Relaxed surfaces of CaAgInTl (Pmma)

Miller indices refer to the conventional cell with roughly a = 7.7 Å, b = 4.6 Å, c = 11.1 Å. A slab's termination, or an adsorbate's site, needn't be the most stable one. Unless it was free, the lattice is the bulk crystal's, which may come from another functional.

A (001) slab (4 Ag, 4 Ca, 4 In and 4 Tl atoms), relaxed in r2SCAN:
16
Lattice="4.6925 0 0 0 7.6509 0 0 0 24.3354" pbc="T T F"
Ca 0 1.913 7.822
Tl 2.346 4.196 8.047
Tl 2.346 7.281 8.047
Ag 0 5.738 9.029
Ag 2.346 1.913 10.043
In 0 0.388 10.73
In 0 3.438 10.73
Ca 2.346 5.738 11.3
Ca 2.346 1.913 13.035
In 0 4.213 13.605
In 0 7.263 13.605
Ag 2.346 5.738 14.293
Ag 0 1.913 15.306
Tl 2.346 0.37 16.289
Tl 2.346 3.455 16.289
Ca 0 5.738 16.513

A (001) slab with H added as an adsorbate (8 Ag, 8 Ca, 1 H, 8 In and 8 Tl atoms), relaxed in r2SCAN with the first 18 atoms held:
33
Lattice="4.6925 7.6509 0 -4.6925 7.6509 0 0 0 24.3354" pbc="T T F"
Ca 0 1.913 6.572
Ca 0 9.564 6.572
Tl -2.346 4.196 6.797
Tl 2.346 4.196 6.797
Tl -2.346 7.281 6.797
Tl 2.346 7.281 6.797
Ag 0 5.738 7.779
Ag 0 13.389 7.779
Ag -2.346 9.564 8.793
Ag 2.346 9.564 8.793
In 0 0.388 9.48
In 0 3.438 9.48
In 0 8.039 9.48
In 0 11.089 9.48
Ca -2.346 5.738 10.05
Ca 2.346 5.738 10.05
Ca -2.346 9.564 11.785
Ca 2.346 9.564 11.785
In -0.003 4.153 12.301
In 0.012 7.173 12.34
In 0.018 11.855 12.335
In -0.006 14.923 12.395
Ag -2.33 5.642 13.039
Ag 2.346 5.579 13.079
Ag -0.027 9.48 13.958
Ag -0.002 1.943 14.164
Tl -2.259 7.898 14.907
Tl 2.267 7.882 14.905
Tl 2.171 11.001 15.06
Ca -0.003 5.38 15.252
Tl -2.089 11.013 15.306
Ca 0.03 13.414 15.271
H 0.438 3.082 15.592

A (001) slab with H added as an adsorbate (8 Ag, 8 Ca, 1 H, 8 In and 8 Tl atoms), relaxed in r2SCAN with the first 18 atoms held:
33
Lattice="4.6925 7.6509 0 -4.6925 7.6509 0 0 0 24.3354" pbc="T T F"
Ca 0 1.913 6.572
Ca 0 9.564 6.572
Tl -2.346 4.196 6.797
Tl 2.346 4.196 6.797
Tl -2.346 7.281 6.797
Tl 2.346 7.281 6.797
Ag 0 5.738 7.779
Ag 0 13.389 7.779
Ag -2.346 9.564 8.793
Ag 2.346 9.564 8.793
In 0 0.388 9.48
In 0 3.438 9.48
In 0 8.039 9.48
In 0 11.089 9.48
Ca -2.346 5.738 10.05
Ca 2.346 5.738 10.05
Ca -2.346 9.564 11.785
Ca 2.346 9.564 11.785
In 0.026 7.237 12.345
In -0.026 14.888 12.345
In 0.017 4.199 12.389
In -0.017 11.85 12.389
Ag -2.346 5.708 12.994
Ag 2.346 5.747 13.086
Ag -0.071 1.923 14.079
Ag 0.071 9.573 14.079
Tl -2.346 8.217 14.722
Tl 2.346 11.106 15.031
Tl 2.346 7.972 15.069
Tl -2.346 11.277 15.181
Ca -0.216 5.853 15.352
Ca 0.216 13.504 15.352
H -2.346 6.795 16.182

A (001) slab with H added as an adsorbate (8 Ag, 8 Ca, 1 H, 8 In and 8 Tl atoms), relaxed in r2SCAN with the first 18 atoms held:
33
Lattice="4.6925 7.6509 0 -4.6925 7.6509 0 0 0 24.3354" pbc="T T F"
Ca 0 1.913 6.572
Ca 0 9.564 6.572
Tl -2.346 4.196 6.797
Tl 2.346 4.196 6.797
Tl -2.346 7.281 6.797
Tl 2.346 7.281 6.797
Ag 0 5.738 7.779
Ag 0 13.389 7.779
Ag -2.346 9.564 8.793
Ag 2.346 9.564 8.793
In 0 0.388 9.48
In 0 3.438 9.48
In 0 8.039 9.48
In 0 11.089 9.48
Ca -2.346 5.738 10.05
Ca 2.346 5.738 10.05
Ca -2.346 9.564 11.785
Ca 2.346 9.564 11.785
In -0.01 4.242 12.374
In -0.01 7.235 12.374
In 0.01 11.893 12.374
In 0.01 14.886 12.374
Ag 2.346 5.738 13.035
Ag -2.346 5.738 13.071
Ag 0 1.913 14.01
Ag 0 9.564 14.01
Tl 2.346 8.115 14.851
Tl -2.346 11.013 14.851
Tl -2.346 7.895 15.039
Tl 2.346 11.232 15.039
Ca 0.413 5.738 15.577
Ca -0.413 13.389 15.577
H 2.346 5.738 16.76

A (001) slab with H added as an adsorbate (8 Ag, 8 Ca, 1 H, 8 In and 8 Tl atoms), relaxed in r2SCAN with the first 18 atoms held:
33
Lattice="4.6925 7.6509 0 -4.6925 7.6509 0 0 0 24.3354" pbc="T T F"
Ca 0 1.913 6.572
Ca 0 9.564 6.572
Tl -2.346 4.196 6.797
Tl 2.346 4.196 6.797
Tl -2.346 7.281 6.797
Tl 2.346 7.281 6.797
Ag 0 5.738 7.779
Ag 0 13.389 7.779
Ag -2.346 9.564 8.793
Ag 2.346 9.564 8.793
In 0 0.388 9.48
In 0 3.438 9.48
In 0 8.039 9.48
In 0 11.089 9.48
Ca -2.346 5.738 10.05
Ca 2.346 5.738 10.05
Ca -2.346 9.564 11.785
Ca 2.346 9.564 11.785
In 0.023 7.236 12.332
In 0.023 11.892 12.332
In -0.012 4.176 12.365
In -0.012 14.951 12.365
Ag 2.348 5.687 13.031
Ag -2.345 5.79 13.031
Ag -0.074 9.564 14.011
Ag -0.049 1.913 14.133
Tl 2.217 7.995 14.957
Tl 2.217 11.133 14.957
Tl -2.233 7.999 15.121
Tl -2.233 11.128 15.121
Ca -0.024 5.63 15.253
Ca -0.024 13.498 15.253
H 0.741 1.913 15.718

A (001) slab (8 Ag, 8 Ca, 8 In and 8 Tl atoms), relaxed in r2SCAN with the first 18 atoms held:
32
Lattice="4.6925 7.6509 0 -4.6925 7.6509 0 0 0 24.3354" pbc="T T F"
Ca 0 1.913 6.572
Ca 0 9.564 6.572
Tl -2.346 4.196 6.797
Tl 2.346 4.196 6.797
Tl -2.346 7.281 6.797
Tl 2.346 7.281 6.797
Ag 0 5.738 7.779
Ag 0 13.389 7.779
Ag -2.346 9.564 8.793
Ag 2.346 9.564 8.793
In 0 0.388 9.48
In 0 3.438 9.48
In 0 8.039 9.48
In 0 11.089 9.48
Ca -2.346 5.738 10.05
Ca 2.346 5.738 10.05
Ca -2.346 9.564 11.785
Ca 2.346 9.564 11.785
In -0.001 4.216 12.348
In 0.001 7.26 12.345
In 0.001 11.869 12.347
In -0.001 14.911 12.346
Ag -2.346 5.741 13.036
Ag 2.345 5.737 13.038
Ag 0.004 1.911 14.052
Ag 0.002 9.563 14.051
Tl -2.342 8.02 15
Tl 2.348 8.018 14.997
Tl -2.344 11.107 14.998
Tl 2.349 11.108 14.998
Ca 0 5.736 15.251
Ca 0.001 13.389 15.252

A (001) slab with CO added as an adsorbate (8 Ag, 1 C, 8 Ca, 8 In, 1 O and 8 Tl atoms), relaxed in r2SCAN with the first 18 atoms held:
34
Lattice="4.6925 7.6509 0 -4.6925 7.6509 0 0 0 24.3354" pbc="T T F"
Ca 0 1.913 6.572
Ca 0 9.564 6.572
Tl -2.346 4.196 6.797
Tl 2.346 4.196 6.797
Tl -2.346 7.281 6.797
Tl 2.346 7.281 6.797
Ag 0 5.738 7.779
Ag 0 13.389 7.779
Ag -2.346 9.564 8.793
Ag 2.346 9.564 8.793
In 0 0.388 9.48
In 0 3.438 9.48
In 0 8.039 9.48
In 0 11.089 9.48
Ca -2.346 5.738 10.05
Ca 2.346 5.738 10.05
Ca -2.346 9.564 11.785
Ca 2.346 9.564 11.785
In 0.013 4.229 12.353
In 0.013 7.247 12.353
In -0.004 11.87 12.368
In -0.004 14.908 12.367
Ag -2.336 5.738 13.043
Ag 2.357 5.738 13.046
Ag -0.028 1.942 14.048
Ag -0.028 9.533 14.049
Tl -2.403 8.038 14.884
Tl 2.29 11.089 14.884
Tl 2.359 7.978 15.028
Tl -2.335 11.148 15.027
Ca -0.044 5.739 15.374
Ca 0.127 13.389 15.416
C -2.489 5.739 16.786
O -1.445 5.738 17.352

A (001) slab with CO added as an adsorbate (8 Ag, 1 C, 8 Ca, 8 In, 1 O and 8 Tl atoms), relaxed in r2SCAN with the first 18 atoms held:
34
Lattice="4.6925 7.6509 0 -4.6925 7.6509 0 0 0 24.3354" pbc="T T F"
Ca 0 1.913 6.572
Ca 0 9.564 6.572
Tl -2.346 4.196 6.797
Tl 2.346 4.196 6.797
Tl -2.346 7.281 6.797
Tl 2.346 7.281 6.797
Ag 0 5.738 7.779
Ag 0 13.389 7.779
Ag -2.346 9.564 8.793
Ag 2.346 9.564 8.793
In 0 0.388 9.48
In 0 3.438 9.48
In 0 8.039 9.48
In 0 11.089 9.48
Ca -2.346 5.738 10.05
Ca 2.346 5.738 10.05
Ca -2.346 9.564 11.785
Ca 2.346 9.564 11.785
In 0 4.224 12.347
In 0 7.256 12.348
In 0 11.872 12.349
In 0 14.911 12.349
Ag -2.344 5.743 13.049
Ag 2.344 5.743 13.049
Ag 0 1.922 14.044
Ag 0 9.558 14.039
Tl -2.35 8.026 15.005
Tl 2.351 8.026 15.006
Tl -2.341 11.117 14.986
Tl 2.342 11.118 14.986
Ca 0 5.762 15.306
Ca 0 13.393 15.263
C 0.002 7.249 17.384
O 0.002 7.94 18.288
